Relaxed structures: SnSe on GaS

In the stack, the two sheets are strained by up to about 3% to share a cell.

The stack (Ga22S22Se14Sn14), relaxed in r2SCAN+rVV10:
72
Lattice="9.6788 0 0 0.9509 13.0616 0 0 0 24.8648" pbc="T T F"
S 2.076 0.398 7.033
S 8.318 1.583 7.03
S 4.891 2.775 7.03
S 1.458 3.965 7.035
S 7.701 5.15 7.033
S 4.273 6.338 7.035
S 0.835 7.527 7.04
S 7.082 8.713 7.034
S 3.653 9.899 7.037
S 9.894 11.088 7.04
S 6.461 12.275 7.033
Ga 0.002 0.001 8.082
Ga 6.247 1.184 8.082
Ga 2.82 2.371 8.075
Ga 9.059 3.555 8.072
Ga 5.629 4.744 8.082
Ga 2.202 5.935 8.08
Ga 8.44 7.12 8.079
Ga 5.013 8.31 8.085
Ga 1.58 9.499 8.084
Ga 7.82 10.684 8.084
Ga 4.391 11.875 8.083
Ga 9.677 0.003 10.522
Ga 6.246 1.183 10.523
Ga 2.821 2.37 10.514
Ga 9.051 3.547 10.506
Ga 5.623 4.738 10.519
Ga 2.202 5.938 10.519
Ga 8.441 7.125 10.519
Ga 5.016 8.316 10.525
Ga 1.586 9.496 10.527
Ga 7.821 10.68 10.527
Ga 4.393 11.874 10.525
S 1.445 3.962 11.539
S 7.702 5.138 11.547
S 2.074 0.402 11.565
S 8.314 1.586 11.575
S 4.882 2.775 11.569
S 4.275 6.336 11.566
S 0.838 7.525 11.566
S 7.087 8.71 11.574
S 3.659 9.899 11.58
S 9.896 11.09 11.572
S 6.462 12.277 11.574
Sn 0.438 0.093 14.916
Sn 6.112 1.952 14.932
Sn 3.737 7.559 14.926
Sn 9.412 9.411 14.918
Sn 5.394 11.285 14.927
Sn 2.092 3.829 14.976
Sn 7.744 5.706 14.97
Se 3.026 1.176 15.18
Se 8.688 3.062 15.165
Se 4.684 4.913 15.17
Se 0.669 6.765 15.195
Se 6.315 8.642 15.194
Se 2.303 10.513 15.175
Se 7.982 12.362 15.175
Se 0.18 0.253 17.607
Se 5.848 2.114 17.623
Se 3.489 7.712 17.62
Se 9.154 9.575 17.608
Se 5.142 11.445 17.616
Se 1.837 3.98 17.666
Se 7.501 5.846 17.665
Sn 3.271 1.025 17.873
Sn 8.942 2.895 17.866
Sn 4.929 4.756 17.869
Sn 0.912 6.622 17.883
Sn 6.575 8.488 17.883
Sn 2.568 10.352 17.872
Sn 8.236 12.216 17.87
